Relaxed crystal structures

LiTi3N4 (Pm-3m), relaxed in r2SCAN:
{"group": "Pm-3m", "cell": {"a": 4.173}, "sites": [["Li", "1a", 0, 0, 0], ["Ti", "3c", 0, 0.5, 0.5], ["N", "1b", 0.5, 0.5, 0.5], ["N", "3d", 0.5, 0, 0]]}

LiTi3S4 (P-3m1), relaxed in r2SCAN:
{"group": "P-3m1", "cell": {"a": 3.37, "c": 12.57}, "sites": [["Li", "1a", 0, 0, 0], ["Ti", "1b", 0, 0, 0.5], ["Ti", "2c", 0, 0, 0.248], ["S", "2d", "1/3", "2/3", 0.1315], ["S", "2d", "1/3", "2/3", 0.6246]]}

LiTi3O4 (C2/m), relaxed in r2SCAN:
{"group": "C2/m", "cell": {"a": 10.038, "b": 2.925, "c": 5.085, "beta": 100.55}, "sites": [["Li", "2a", 0, 0, 0], ["Ti", "2d", 0, 0.5, 0.5], ["Ti", "4i", 0.2506, 0, 0.723], ["O", "4i", 0.1105, 0, 0.3479], ["O", "4i", 0.3678, 0, 0.1294]]}

ScTi3Zn4 (Im-3m), relaxed in PBEsol:
{"group": "Im-3m", "cell": {"a": 6.296}, "sites": [["Sc", "2a", 0, 0, 0], ["Ti", "6b", 0, 0.5, 0.5], ["Zn", "8c", 0.25, 0.25, 0.25]]}

Ti3O4F (Cmcm), relaxed in PBEsol:
{"group": "Cmcm", "cell": {"a": 3.718, "b": 9.798, "c": 10.345}, "sites": [["Ti", "4c", 0, 0.1814, 0.25], ["Ti", "8f", 0, 0.1321, 0.5326], ["F", "4c", 0, 0.7489, 0.25], ["O", "8f", 0, 0.0382, 0.1282], ["O", "8f", 0, 0.3162, 0.079]]}
